Relaxed point defects in YLi3N2 (P-3m1)

Each is one defect in a periodic cell, named by the atoms that it adds and removes. Nearby atoms may have rearranged, and its site needn't be the most stable one. Unless it was free, the lattice is the bulk crystal's, which may come from another functional.

N in place of one Li atom (Li53N37Y18, charge -2), loosely relaxed in r2SCAN:
108
Lattice="10.4064 0 0 5.2032 9.0122 0 0 0 11.3463" pbc="T T T"
Y 6.897 0.027 0.006
Y 5.171 3.025 0.006
Y 6.902 6.021 0.009
Y 10.369 6.027 0.004
Y 13.844 6.021 0.002
Y 3.437 0.022 0.054
N 10.329 2.05 1.258
N 3.423 2.016 1.439
N 6.837 2.013 1.385
N 12.089 5.02 1.436
N 8.616 5.093 1.384
N 6.907 8.043 1.439
N 10.38 8.028 1.448
N 13.843 8.051 1.438
N 5.154 5.039 1.483
Li 1.67 1.036 1.972
Li 8.55 1.246 2.007
Li 10.141 3.992 2.005
Li 5.171 1.033 2.065
Li 7.177 3.868 2.105
Li 3.368 3.961 2.064
Li 8.632 7.022 2.067
Li 12.104 7.037 2.062
Li 5.191 7.121 2.064
Li 10.215 0.262 2.756
Li 11.823 3.032 2.753
Li 5.251 3.144 2.776
Li 6.842 5.898 2.775
Li 3.502 5.986 2.783
Li 6.956 0.1 2.887
Li 10.346 5.945 2.875
Li 8.729 8.981 3.024
Li 9.92 2.285 3.496
Li 3.473 2.023 3.595
Li 6.999 2.099 3.598
Li 8.623 4.905 3.596
Li 12.132 5.021 3.602
Li 6.919 8.004 3.598
Li 10.454 7.984 3.621
Li 13.853 8.011 3.6
Li 5.163 5.031 3.673
N 1.068 1.38 3.826
N 5.247 0.999 4.208
N 8.532 0.982 4.195
N 3.449 4.01 4.212
N 6.858 4.054 4.247
N 10.361 4.14 4.197
N 5.19 7.025 4.219
N 8.701 6.975 4.219
N 12.147 7.004 4.219
N 2.125 0.777 4.537
Y 0.045 0.07 5.546
Y 1.697 2.917 5.537
Y 10.4 5.971 5.644
Y 6.963 0.018 5.659
Y 5.173 2.988 5.653
Y 8.612 3.034 5.656
Y 6.933 6.038 5.652
Y 13.848 6.018 5.664
Y 8.768 8.957 5.8
N 6.944 2.032 7.115
N 10.417 1.997 7.085
N 5.165 5.025 7.125
N 8.653 4.988 7.117
N 12.127 5.011 7.126
N 13.869 8.024 7.119
N 3.509 2.024 7.206
N 6.94 7.961 7.207
N 10.448 7.993 7.213
Li 3.432 4.03 7.641
Li 5.163 7.026 7.644
Li 1.762 0.984 7.673
Li 8.675 1.007 7.696
Li 6.883 4.041 7.713
Li 10.405 4.001 7.686
Li 12.156 7.003 7.693
Li 5.214 1.018 7.77
Li 8.667 6.996 7.767
Li 1.771 2.99 8.378
Li 5.236 8.981 8.388
Li 8.616 3.045 8.459
Li 5.089 3.051 8.482
Li 3.48 5.994 8.524
Li 10.457 6.02 8.474
Li 6.846 6.091 8.486
Li 12.145 8.96 8.491
Li 3.456 0.008 8.611
Li 10.395 2.007 9.246
Li 3.442 2.017 9.322
Li 6.885 2.011 9.269
Li 5.185 5.019 9.311
Li 12.128 4.997 9.286
Li 8.639 5.052 9.271
Li 6.913 8.027 9.325
Li 10.397 8.011 9.313
Li 13.875 8.023 9.286
N 1.714 1.013 9.878
N 5.169 1.013 9.91
N 8.628 1.024 9.854
N 3.449 4.037 9.885
N 6.896 4.03 9.868
N 10.364 4.032 9.854
N 5.167 7.014 9.883
N 8.644 7.037 9.911
N 12.132 7.017 9.892
Y 10.35 0.039 11.302
Y 8.631 3.026 11.274
Y 12.081 3.03 11.3

N in place of one Li atom (Li53N37Y18, charge +1, atomic moments summing to 0.7 μB), loosely relaxed in r2SCAN:
108
Lattice="10.4064 0 0 5.2032 9.0122 0 0 0 11.3463" pbc="T T T"
Y 10.395 0.055 0.018
Y 12.136 3.043 0.04
Y 6.939 6.041 0.001
Y 13.859 6.043 0.014
Y 8.665 3.049 0.055
N 3.533 1.993 1.412
N 6.9 2.007 1.408
N 8.679 5.089 1.413
N 12.127 5.069 1.417
N 6.967 8.032 1.408
N 13.828 8.035 1.369
N 10.406 8.06 1.443
N 10.413 2.032 1.469
N 5.21 5.073 1.479
Li 5.239 1.003 1.782
Li 5.168 7.166 1.92
Li 1.818 1.019 1.969
Li 8.607 1.004 1.984
Li 10.398 4.084 1.985
Li 8.692 7.098 2.035
Li 12.132 7.069 2.036
Li 3.332 3.901 2.112
Li 7.066 3.93 2.123
Li 3.74 0.246 2.8
Li 6.727 0.151 2.83
Li 5.202 2.724 2.77
Li 3.416 5.898 2.822
Li 6.988 6.007 2.761
Li 10.396 6.026 2.819
Li 10.442 0.626 3.153
Li 9.341 2.634 3.183
Li 11.527 2.673 3.156
Li 5.192 4.758 3.526
Li 13.774 8.145 3.468
Li 7.157 8.241 3.496
Li 3.368 2.128 3.632
Li 7.043 2.103 3.601
Li 8.673 4.93 3.573
Li 12.11 4.932 3.583
Li 10.394 7.999 3.643
N 5.328 7.766 3.822
N 5.067 6.587 4.086
N 5.214 1.034 4.156
N 8.642 1.031 4.249
N 10.396 4.069 4.237
N 8.647 7.023 4.217
N 12.147 7.027 4.218
N 1.804 1.082 4.259
N 3.452 4.034 4.269
N 6.94 4.042 4.276
Y 6.954 0.024 5.649
Y 10.389 6.035 5.641
Y 3.469 0.045 5.657
Y 5.205 3.021 5.665
Y 8.656 3.046 5.71
Y 12.137 3.029 5.7
Y 7.025 5.991 5.711
Y 13.744 5.951 5.741
Y 10.414 0.198 5.801
N 3.476 2.024 7.141
N 6.936 2.032 7.139
N 10.409 2.047 7.141
N 12.143 5.042 7.129
N 5.193 5.053 7.104
N 8.654 5.051 7.111
N 6.908 8.048 7.089
N 13.9 8.044 7.078
N 10.404 8.05 7.124
Li 5.211 1.038 7.669
Li 6.92 4.031 7.745
Li 10.388 4.047 7.734
Li 5.192 7.042 7.662
Li 8.665 7.065 7.723
Li 12.138 7.063 7.733
Li 1.761 1.039 7.774
Li 8.655 1.043 7.765
Li 3.48 4.012 7.758
Li 3.55 0.069 8.488
Li 6.878 0.069 8.48
Li 5.204 2.96 8.52
Li 10.401 6.065 8.499
Li 8.656 3.043 8.599
Li 12.115 3.054 8.573
Li 3.497 6.048 8.578
Li 6.901 6.069 8.55
Li 5.21 8.991 8.604
Li 3.451 2.045 9.322
Li 6.939 2.036 9.331
Li 10.399 2.033 9.327
Li 5.204 5.023 9.297
Li 8.665 5.055 9.31
Li 12.134 5.053 9.311
Li 10.412 8.035 9.289
Li 13.86 8.049 9.297
Li 6.957 8.052 9.301
N 1.72 1.036 9.894
N 5.192 1.04 9.858
N 8.679 1.04 9.887
N 3.463 4.045 9.89
N 6.942 4.038 9.889
N 10.406 4.037 9.881
N 5.205 7.05 9.866
N 12.142 7.045 9.852
N 8.674 7.052 9.856
Y 3.474 0.021 11.293
Y 6.95 0.005 11.296
Y 5.198 3.068 11.333
Y 10.398 6.062 11.338

N in place of one Li atom (Li53N37Y18, charge -1, atomic moments summing to 0.7 μB), loosely relaxed in r2SCAN:
108
Lattice="10.4064 0 0 5.2032 9.0122 0 0 0 11.3463" pbc="T T T"
Y 3.437 0.011 0.041
Y 6.896 0.019 0.002
Y 5.176 3.021 0.005
Y 6.908 6.022 0.004
Y 10.365 6.036 0.001
Y 13.84 6.032 0.002
N 10.34 2.037 1.292
N 3.427 2.017 1.44
N 6.842 2.002 1.38
N 12.087 5.021 1.445
N 8.618 5.085 1.392
N 13.845 8.048 1.44
N 6.902 8.056 1.447
N 5.157 5.036 1.477
N 10.373 8.028 1.451
Li 1.686 1.054 1.941
Li 8.553 1.221 2.003
Li 10.163 3.993 2.001
Li 5.176 1.039 2.053
Li 7.193 3.837 2.103
Li 3.386 3.974 2.063
Li 8.621 7.013 2.059
Li 12.103 7.049 2.056
Li 5.195 7.1 2.059
Li 10.216 0.209 2.751
Li 5.262 3.127 2.776
Li 11.869 3.079 2.78
Li 6.832 5.813 2.754
Li 3.484 6.013 2.776
Li 6.941 0.109 2.883
Li 10.361 5.966 2.851
Li 8.746 8.984 2.963
Li 9.917 2.269 3.461
Li 3.468 2.031 3.597
Li 7.011 2.101 3.601
Li 8.635 4.89 3.587
Li 12.138 5.043 3.612
Li 6.92 7.921 3.566
Li 10.453 7.995 3.623
Li 13.839 8.016 3.604
Li 5.142 5.027 3.668
N 1.107 1.405 3.827
N 5.244 1.007 4.205
N 8.545 0.979 4.201
N 3.437 4.008 4.226
N 6.861 4.061 4.238
N 10.388 4.112 4.223
N 5.181 7.03 4.215
N 8.699 7.003 4.224
N 12.139 7.01 4.223
N 2.086 0.743 4.459
Y 10.429 0.057 5.568
Y 5.181 2.98 5.642
Y 12.112 3.054 5.644
Y 6.956 0.029 5.651
Y 8.622 3.031 5.659
Y 6.936 6.035 5.652
Y 10.39 6.003 5.654
Y 13.865 6.048 5.658
Y 8.771 8.933 5.793
N 6.935 2.03 7.122
N 10.414 1.999 7.075
N 5.176 5.033 7.125
N 8.648 4.991 7.114
N 12.122 4.986 7.103
N 13.873 8.022 7.115
N 3.474 2.024 7.152
N 6.94 7.98 7.201
N 10.434 7.983 7.192
Li 1.751 1.002 7.674
Li 8.674 1.007 7.699
Li 3.452 4.039 7.68
Li 6.889 4.043 7.703
Li 10.381 4.005 7.719
Li 5.177 7.037 7.651
Li 12.155 6.999 7.698
Li 5.197 1.014 7.762
Li 8.65 6.986 7.765
Li 5.24 8.992 8.408
Li 1.761 2.999 8.465
Li 5.14 3.043 8.492
Li 8.584 3.033 8.479
Li 3.512 6.027 8.537
Li 10.434 6.038 8.502
Li 6.84 6.071 8.49
Li 12.14 8.971 8.491
Li 8.615 8.998 8.613
Li 3.451 2.01 9.315
Li 6.885 1.999 9.284
Li 10.383 2.009 9.257
Li 5.184 5.012 9.314
Li 8.635 5.044 9.278
Li 12.131 5.015 9.287
Li 6.901 8.016 9.329
Li 10.389 8.024 9.311
Li 13.871 8.034 9.29
N 1.714 1.015 9.87
N 5.165 1.012 9.893
N 8.631 1.025 9.858
N 3.442 4.029 9.87
N 6.898 4.026 9.869
N 10.373 4.031 9.858
N 5.164 7.011 9.879
N 8.644 7.036 9.902
N 12.127 7.019 9.877
Y 10.355 0.033 11.305
Y 8.636 3.019 11.281
Y 12.086 3.032 11.31

N in place of one Y atom (Li54N37Y17, charge -2), loosely relaxed in r2SCAN:
108
Lattice="10.4064 0 0 5.2032 9.0122 0 0 0 11.3463" pbc="T T T"
Y 1.88 3.126 0.004
Y 6.964 6 0.048
Y 12.177 8.958 0.006
Y 8.662 3.143 0.148
Li 15.308 8.984 1.047
N 6.961 2.022 1.423
N 10.383 2.077 1.402
N 5.25 5.024 1.436
N 12.161 5.011 1.414
N 6.956 7.982 1.351
N 10.43 7.992 1.408
N 3.483 2.003 1.458
N 8.702 5.029 1.459
N 13.746 7.924 1.63
Li 1.554 0.913 1.848
Li 10.495 4.008 2.026
Li 12.07 6.929 1.995
Li 8.686 7.082 2.007
Li 5.284 0.944 2.069
Li 8.646 1.033 2.112
Li 6.973 4.033 2.134
Li 3.491 4.119 2.085
Li 5.233 7.065 2.085
Li 3.332 0.139 2.825
Li 1.763 2.836 2.812
Li 5.199 2.983 2.761
Li 10.313 5.982 2.814
Li 13.788 6.268 2.933
Li 12.297 8.743 2.911
Li 8.88 3.016 2.999
Li 7.007 6.131 2.951
Li 10.451 1.701 3.523
Li 6.739 8.166 3.538
Li 3.522 2.039 3.648
Li 6.968 1.982 3.589
Li 5.206 5.028 3.596
Li 12.152 4.974 3.575
Li 10.366 8.034 3.573
Li 14.229 8.219 3.57
Li 8.665 5.009 3.662
N 1.816 1.039 4.226
N 5.224 1.004 4.194
N 3.488 4.014 4.202
N 6.973 4.017 4.225
N 10.415 4.005 4.174
N 8.671 7.009 4.163
N 12.146 7.009 4.198
N 8.667 1.051 4.266
N 5.244 6.974 4.269
Y 6.946 -0.001 5.636
Y 1.748 3.012 5.627
Y 10.46 6.027 5.626
Y 8.699 9.005 5.635
Y 5.241 3.013 5.66
Y 8.691 3.01 5.714
Y 3.495 5.989 5.666
Y 6.948 6.002 5.716
Y 5.24 9.007 5.696
N 3.53 2.019 6.999
N 8.757 5.039 7.047
N 6.942 1.972 7.118
N 10.437 2.006 7.091
N 5.197 4.967 7.093
N 12.164 5.045 7.059
N 6.967 8.031 7.082
N 10.483 7.982 7.077
N 13.906 8.042 7.088
Li 8.703 0.977 7.621
Li 1.889 1.083 7.589
Li 10.48 4.089 7.633
Li 8.762 7.011 7.631
Li 3.275 3.851 7.734
Li 5.196 7.033 7.69
Li 12.251 6.985 7.704
Li 5.02 0.902 7.753
Li 7.094 4.054 7.806
Li 6.818 0.023 8.43
Li 5.18 2.992 8.362
Li 3.706 5.719 8.539
Li 10.5 6.105 8.471
Li 0.297 0.113 8.657
Li 11.448 2.562 8.812
Li 9.217 2.78 8.756
Li 6.945 6.689 8.757
Li 7.915 8.604 8.829
Li 3.443 1.963 9.211
Li 6.957 2.055 9.218
Li 5.414 4.939 9.239
Li 12.182 4.926 9.224
Li 8.646 5.003 9.203
Li 13.89 7.846 9.18
Li 10.301 8.091 9.246
N 8.683 1.083 9.778
N 5.217 6.831 9.774
N 1.81 1.024 9.852
N 5.259 1.024 9.893
N 3.55 4.025 9.887
N 10.445 3.998 9.901
N 8.693 6.998 9.867
N 12.109 7.015 9.855
N 7.01 3.953 9.952
N 9.215 0.128 10.538
Li 10.498 1.479 10.664
Li 6.055 8.394 10.673
Y 3.5 0.049 11.327
Y 5.26 3.001 11.302
Y 10.443 6.034 11.264
Y 3.571 6.115 11.343

N in place of one Y atom (Li54N37Y17, charge -1, atomic moments summing to 0.7 μB), loosely relaxed in r2SCAN:
108
Lattice="10.4064 0 0 5.2032 9.0122 0 0 0 11.3463" pbc="T T T"
Y 1.938 3.151 0.022
Y 3.556 6.095 0.008
Y 6.963 6.001 0.058
Y 12.091 8.948 0.085
Y 8.663 3.147 0.153
Li 15.28 8.985 1.002
N 6.957 7.985 1.342
N 6.956 2.007 1.421
N 10.38 2.062 1.401
N 5.25 5.025 1.441
N 12.172 5.004 1.409
N 10.421 7.986 1.4
N 3.481 2.003 1.466
N 8.707 5.018 1.454
N 13.735 7.934 1.587
Li 1.531 0.902 1.859
Li 10.507 3.999 2.026
Li 12.07 6.92 2.014
Li 8.681 7.072 2.014
Li 5.253 0.951 2.095
Li 8.649 1.036 2.112
Li 6.973 4.03 2.138
Li 3.501 4.111 2.107
Li 5.24 7.075 2.075
Li 3.307 0.132 2.837
Li 1.773 2.825 2.83
Li 5.209 2.992 2.784
Li 10.309 5.965 2.819
Li 13.806 6.255 2.933
Li 12.294 8.759 2.939
Li 8.888 3.019 3
Li 6.999 6.116 2.955
Li 10.448 1.697 3.526
Li 6.741 8.153 3.543
Li 6.972 1.98 3.594
Li 5.21 5.029 3.602
Li 12.157 4.969 3.571
Li 10.361 8.028 3.566
Li 14.226 8.214 3.56
Li 3.529 2.033 3.657
Li 8.663 5.008 3.659
N 1.816 1.033 4.224
N 5.227 0.996 4.194
N 3.492 4.013 4.206
N 6.974 4.018 4.22
N 10.417 4.003 4.17
N 8.671 7.006 4.164
N 12.147 7.005 4.186
N 8.666 1.042 4.261
N 5.242 6.972 4.263
Y 1.75 3.01 5.623
Y 10.46 6.024 5.619
Y 8.7 9.002 5.648
Y 12.152 9.004 5.644
Y 5.245 3.004 5.667
Y 8.689 3.011 5.701
Y 3.494 5.991 5.664
Y 6.955 6.004 5.725
Y 5.247 9.008 5.691
N 3.534 2.022 7.01
N 6.951 1.978 7.116
N 10.433 1.997 7.103
N 5.197 4.972 7.103
N 8.768 5.027 7.06
N 12.159 5.044 7.073
N 6.966 8.03 7.088
N 10.485 7.969 7.089
N 13.909 8.04 7.105
Li 8.697 0.973 7.575
Li 1.91 1.085 7.586
Li 10.489 4.088 7.63
Li 8.751 7.004 7.629
Li 3.259 3.855 7.735
Li 5.197 7.032 7.693
Li 12.265 6.975 7.704
Li 5.043 0.908 7.753
Li 7.08 4.07 7.798
Li 5.142 3.033 8.342
Li 10.493 6.146 8.432
Li 12.028 8.98 8.444
Li 3.694 5.722 8.54
Li 0.332 0.132 8.587
Li 9.155 2.834 8.677
Li 11.455 2.561 8.803
Li 6.94 6.675 8.762
Li 7.928 8.592 8.823
Li 3.452 1.957 9.211
Li 6.912 2.073 9.187
Li 5.403 4.943 9.248
Li 12.17 4.915 9.226
Li 8.647 5.009 9.211
Li 13.924 7.841 9.186
Li 10.298 8.095 9.263
N 8.613 1.035 9.686
N 1.824 1.014 9.846
N 5.203 6.842 9.795
N 5.286 1.013 9.916
N 10.427 3.913 9.939
N 3.553 4.023 9.893
N 8.699 6.992 9.877
N 12.13 7.026 9.88
N 7.011 3.958 9.951
N 9.246 0.299 10.486
Li 6.082 8.394 10.634
Li 10.606 1.591 10.692
Y 3.468 0.055 11.34
Y 5.28 2.991 11.313
Y 10.433 6.02 11.264

Li in place of one N atom (Li55N35Y18, charge +2), relaxed in r2SCAN:
108
Lattice="10.4064 0 0 5.2032 9.0122 0 0 0 11.3463" pbc="T T T"
N 3.487 1.997 1.412
N 6.924 2 1.413
N 5.205 4.989 1.418
N 8.667 5.014 1.398
N 12.145 5.018 1.408
N 6.921 7.986 1.409
N 13.893 7.988 1.425
N 10.406 8.009 1.46
Li 5.209 1.053 1.953
Li 3.466 4.014 2.003
Li 6.947 4.006 2.008
Li 5.206 6.94 1.957
Li 8.633 6.992 1.977
Li 12.186 6.992 1.969
Li 1.891 0.914 2.063
Li 8.515 0.914 2.067
Li 10.408 4.141 2.066
Li 5.203 3.033 2.783
Li 3.498 6.025 2.827
Li 6.909 6.011 2.835
Li 10.418 6.204 2.764
Li 8.91 8.915 2.793
Li 11.904 8.899 2.797
Li 5.186 8.743 2.876
Li 10.418 1.885 3.022
Li 1.827 3.067 3.011
Li 8.588 3.05 3.03
Li 6.917 1.947 3.59
Li 3.487 1.952 3.587
Li 5.2 4.994 3.606
Li 8.707 5.047 3.59
Li 12.109 5.051 3.591
Li 7.002 8.04 3.591
Li 13.8 8.04 3.6
Li 10.401 7.979 3.767
N 5.202 0.966 4.189
N 1.668 1.055 4.165
N 8.741 1.051 4.166
N 10.411 3.938 4.162
N 3.47 4.002 4.196
N 6.937 4.003 4.198
N 5.203 6.997 4.18
N 8.683 7.017 4.196
N 12.123 7.021 4.194
Li 10.4 2.045 4.787
Y 5.202 3.008 5.64
Y 6.931 6.008 5.648
Y 10.404 5.977 5.649
Y 3.456 0.003 5.652
Y 1.874 3.078 5.743
Y 3.476 6.006 5.651
Y 5.2 8.876 5.702
Y 12.143 9.01 5.654
Y 8.526 3.074 5.76
N 10.405 2.003 6.994
N 3.483 2.011 7.114
N 6.922 2.011 7.115
N 5.203 5.006 7.1
N 8.66 5.015 7.114
N 12.155 5.011 7.115
N 6.935 7.996 7.104
N 10.407 8.011 7.069
N 13.881 7.996 7.103
Li 1.716 1.005 7.674
Li 5.2 0.975 7.675
Li 8.687 1.004 7.675
Li 10.404 3.975 7.681
Li 5.207 6.968 7.736
Li 8.697 7.023 7.669
Li 12.12 7.019 7.674
Li 3.507 4.03 7.758
Li 6.903 4.034 7.76
Li 5.211 2.922 8.463
Li 1.732 2.992 8.538
Li 10.402 6.009 8.478
Li 7.01 6.064 8.476
Li 13.821 6.062 8.477
Li 5.196 8.998 8.502
Li 8.683 9.003 8.49
Li 12.125 9.007 8.491
Li 8.669 2.985 8.557
Li 3.474 1.981 9.27
Li 6.934 1.979 9.277
Li 10.406 1.99 9.333
Li 5.211 5.007 9.256
Li 8.686 5.01 9.268
Li 12.127 5.014 9.264
Li 6.95 8.022 9.27
Li 10.407 8.001 9.28
Li 13.858 8.023 9.271
N 5.204 0.988 9.845
N 8.671 7.006 9.842
N 12.141 7.007 9.845
N 1.723 1.01 9.869
N 8.682 1.007 9.861
N 3.452 3.988 9.886
N 6.953 3.984 9.877
N 10.408 3.978 9.873
N 5.199 7.027 9.863
Y 3.476 0.002 11.305
Y 6.944 0.004 11.304
Y 1.813 3.042 11.285
Y 5.208 3.015 11.304
Y 8.606 3.049 11.301
Y 3.467 5.999 11.308
Y 6.951 6.002 11.316
Y 10.412 6.003 11.305
Y 5.213 8.918 11.277

Li in place of one N atom (Li55N35Y18, charge +4), loosely relaxed in r2SCAN:
108
Lattice="10.4064 0 0 5.2032 9.0122 0 0 0 11.3463" pbc="T T T"
N 3.456 2.039 1.374
N 6.954 2.035 1.367
N 5.208 5.009 1.395
N 8.65 4.984 1.365
N 12.167 4.982 1.372
N 6.907 8.006 1.365
N 10.408 8.013 1.374
N 13.911 8.006 1.368
Li 5.206 1.086 1.922
Li 8.604 6.972 1.922
Li 12.212 6.972 1.919
Li 3.49 4.018 1.961
Li 6.933 4.007 1.967
Li 5.205 7.005 1.967
Li 2.065 0.81 2.145
Li 8.347 0.812 2.145
Li 10.408 4.389 2.142
Li 5.205 3.079 2.81
Li 3.533 5.971 2.802
Li 6.865 5.96 2.798
Li 10.408 6.604 2.922
Li 9.187 8.72 2.919
Li 11.631 8.72 2.921
Li 1.925 3.114 3.007
Li 8.51 3.095 3.037
Li 5.197 8.825 3.041
Li 10.43 2.015 3.102
Li 3.513 1.905 3.557
Li 6.896 1.907 3.556
Li 5.201 5.006 3.614
Li 8.728 5.092 3.555
Li 12.079 5.094 3.555
Li 7.038 8.013 3.555
Li 13.77 8.017 3.557
N 1.631 1.067 4.107
N 8.781 1.064 4.099
N 10.41 3.878 4.099
N 5.208 0.96 4.169
N 3.48 4.011 4.175
N 6.931 4.012 4.177
N 5.205 7.001 4.179
N 8.711 7.032 4.173
N 12.104 7.034 4.171
Li 10.402 8.011 4.475
Li 10.398 1.993 4.846
Y 5.201 3.01 5.614
Y 3.473 6.002 5.613
Y 6.929 6.001 5.613
Y 3.362 0.061 5.695
Y 7.036 0.054 5.693
Y 1.877 3.086 5.72
Y 8.525 3.082 5.739
Y 10.407 5.891 5.697
Y 5.2 8.841 5.741
N 10.408 8.011 6.944
N 10.409 2.003 6.97
N 3.468 2.011 7.09
N 6.937 2.008 7.092
N 5.205 5.006 7.08
N 8.667 5.004 7.09
N 12.148 5.002 7.09
N 6.935 8.008 7.093
N 13.881 8.009 7.093
Li 5.201 0.949 7.628
Li 8.716 7.033 7.625
Li 12.097 7.036 7.629
Li 1.695 1.026 7.699
Li 8.712 1.027 7.698
Li 3.52 4.033 7.73
Li 6.889 4.035 7.735
Li 10.406 3.959 7.696
Li 5.203 6.95 7.738
Li 5.203 2.882 8.436
Li 7.044 6.07 8.435
Li 13.767 6.063 8.434
Li 1.751 3.016 8.488
Li 8.661 3.009 8.505
Li 10.403 6.031 8.523
Li 5.199 8.999 8.509
Li 8.685 8.99 8.52
Li 12.132 9.009 8.519
Li 3.473 1.972 9.237
Li 6.932 1.977 9.242
Li 5.2 5.005 9.214
Li 8.691 5.023 9.243
Li 12.118 5.024 9.24
Li 6.959 8.018 9.244
Li 13.849 8.017 9.242
Li 10.409 2.005 9.335
Li 10.41 8.012 9.301
N 5.205 0.997 9.809
N 3.445 3.993 9.848
N 8.679 7.016 9.804
N 12.137 7.013 9.807
N 1.709 1.017 9.867
N 8.696 1.016 9.859
N 6.967 3.991 9.853
N 10.407 3.978 9.867
N 5.206 7.044 9.854
Y 1.863 3.071 11.216
Y 8.554 3.069 11.228
Y 5.203 8.879 11.23
Y 3.466 0.005 11.303
Y 6.942 0.007 11.304
Y 5.204 3.002 11.29
Y 3.469 6.008 11.287
Y 6.934 6.007 11.291
Y 10.406 6.008 11.305

Li in place of one N atom (Li55N35Y18, charge -2), loosely relaxed in r2SCAN:
108
Lattice="10.4064 0 0 5.2032 9.0122 0 0 0 11.3463" pbc="T T T"
Y 1.844 3.068 0.03
Y 8.472 3.068 0.019
Y 5.155 8.789 0.012
Li 10.675 2.129 1.305
N 3.553 1.974 1.475
N 6.93 2.006 1.466
N 5.155 4.972 1.455
N 8.579 5.041 1.472
N 12.17 5.079 1.482
N 6.914 7.902 1.471
N 10.413 8.008 1.51
N 13.878 7.993 1.466
Li 8.632 6.99 1.934
Li 5.229 1.011 1.966
Li 12.163 7.012 1.975
Li 3.476 3.99 2.062
Li 6.869 4.038 2.053
Li 5.185 6.917 2.053
Li 1.973 0.875 2.191
Li 8.559 0.926 2.155
Li 10.411 4.259 2.176
Li 5.196 2.95 2.793
Li 8.596 3.103 2.849
Li 6.977 6.042 2.782
Li 13.815 5.984 2.793
Li 10.382 6.34 2.85
Li 5.274 8.869 2.844
Li 11.963 8.9 2.844
Li 8.983 8.836 2.85
Li 1.797 3.079 3.065
Li 3.494 1.932 3.638
Li 6.937 1.966 3.635
Li 5.197 4.997 3.611
Li 8.698 5.06 3.647
Li 13.853 8.014 3.631
Li 10.395 1.982 3.749
Li 12.083 5.08 3.656
Li 7.013 8.005 3.654
Li 10.449 8.024 3.865
N 5.218 0.977 4.206
N 3.445 3.997 4.208
N 6.948 3.996 4.204
N 5.214 7.018 4.203
N 8.723 7.034 4.196
N 12.133 7.037 4.212
N 1.744 1 4.291
N 8.665 0.996 4.273
N 10.419 4.02 4.286
Y 3.464 0 5.702
Y 6.963 0.003 5.697
Y 1.732 2.998 5.726
Y 5.202 3.003 5.663
Y 8.671 2.998 5.68
Y 3.47 5.997 5.662
Y 6.924 5.997 5.671
Y 10.4 5.994 5.712
Y 5.207 9.006 5.675
N 3.503 1.989 7.08
N 6.914 1.994 7.082
N 10.404 1.998 7.099
N 5.206 5.007 7.087
N 8.67 5.032 7.066
N 12.151 5.032 7.079
N 6.96 7.988 7.068
N 10.411 8.012 7.131
N 13.855 7.993 7.085
Li 1.804 0.953 7.657
Li 5.205 1.012 7.713
Li 8.601 0.956 7.686
Li 3.377 3.947 7.742
Li 7.038 3.947 7.732
Li 10.406 4.085 7.663
Li 8.666 7.004 7.726
Li 12.153 6.992 7.716
Li 5.202 7.124 7.728
Li 5.211 3.069 8.485
Li 3.546 5.968 8.486
Li 6.861 5.973 8.478
Li 3.505 0.016 8.58
Li 10.419 0.401 8.586
Li 9.035 2.807 8.587
Li 11.744 2.769 8.602
Li 10.431 6.025 8.593
Li 12.07 8.96 8.573
Li 6.961 2.02 9.231
Li 3.414 2.054 9.238
Li 12.161 4.929 9.237
Li 8.651 4.96 9.225
Li 6.895 8.013 9.225
Li 13.905 8.009 9.231
Li 5.207 5 9.297
Li 10.369 7.986 9.351
N 1.767 0.971 9.744
N 10.4 4.043 9.743
N 8.626 0.967 9.809
N 3.524 4.033 9.826
N 6.902 4.028 9.818
N 5.211 6.96 9.809
N 5.189 0.978 9.861
N 8.661 6.998 9.873
N 12.114 7.004 9.862
Li 10.383 1.982 9.987
Y 3.374 0.037 11.321
Y 5.143 2.999 11.314
Y 10.397 5.905 11.327
Y 6.928 5.992 11.302
Y 13.833 5.951 11.315
Y 12.132 8.995 11.312
